Relaxed surfaces of SrZnNi (Pnma)

Miller indices refer to the conventional cell with roughly a = 7.3 Å, b = 4.3 Å, c = 7.9 Å. A slab's termination, or an adsorbate's site, needn't be the most stable one. Unless it was free, the lattice is the bulk crystal's, which may come from another functional.

A (112) slab (16 Ni, 16 Sr and 16 Zn atoms), relaxed in r2SCAN with the first 24 atoms held:
48
Lattice="8.6308 0 0 -4.0586 10.681 0 0 0 24.7828" pbc="T T F"
Zn 4.941 0.32 10.38
Ni 2.872 5.684 10.37
Sr 7.249 2.346 10.722
Sr 5.068 7.751 10.658
Zn 1.769 3.42 10.817
Ni -0.3 8.771 10.793
Zn 5.09 4.728 11.296
Ni 3.1 10.058 11.32
Sr -0.39 5.802 11.391
Sr 1.79 0.397 11.455
Ni 3.986 2.464 11.743
Zn 1.917 7.828 11.733
Ni 0.586 2.968 13.04
Zn -1.404 8.285 13.049
Sr 2.782 5.035 13.328
Sr 0.904 10.311 13.391
Zn 8.113 0.704 13.487
Ni 6.044 6.055 13.463
Zn 2.803 2.012 13.966
Ni 0.814 7.342 13.99
Sr 5.954 3.086 14.061
Sr 4.076 8.362 14.125
Zn -0.369 5.112 14.403
Ni -2.358 10.429 14.413
Zn 7.333 2.705 7.811
Sr -1.329 10.387 7.769
Sr 0.851 4.918 7.93
Ni 5.129 8.434 8.002
Zn 4.391 6.141 8.301
Ni 6.154 0.746 8.446
Zn -1.393 7.305 8.626
Sr 4.133 3.037 8.726
Sr 2.013 8.47 8.662
Ni 0.918 2.095 8.892
Zn 4.321 10.59 8.894
Ni 6.452 4.954 9.01
Ni 6.751 0.478 15.773
Ni 3.655 3.337 15.891
Zn 4.824 5.523 15.889
Sr 0.439 2.395 16.057
Sr -1.499 7.643 16.121
Zn 1.906 8.808 16.157
Ni -1.582 4.686 16.337
Zn 4.754 9.972 16.482
Ni 4.015 7.679 16.781
Sr 3.722 0.514 16.853
Zn 5.87 2.727 16.972
Sr 1.843 5.726 17.013
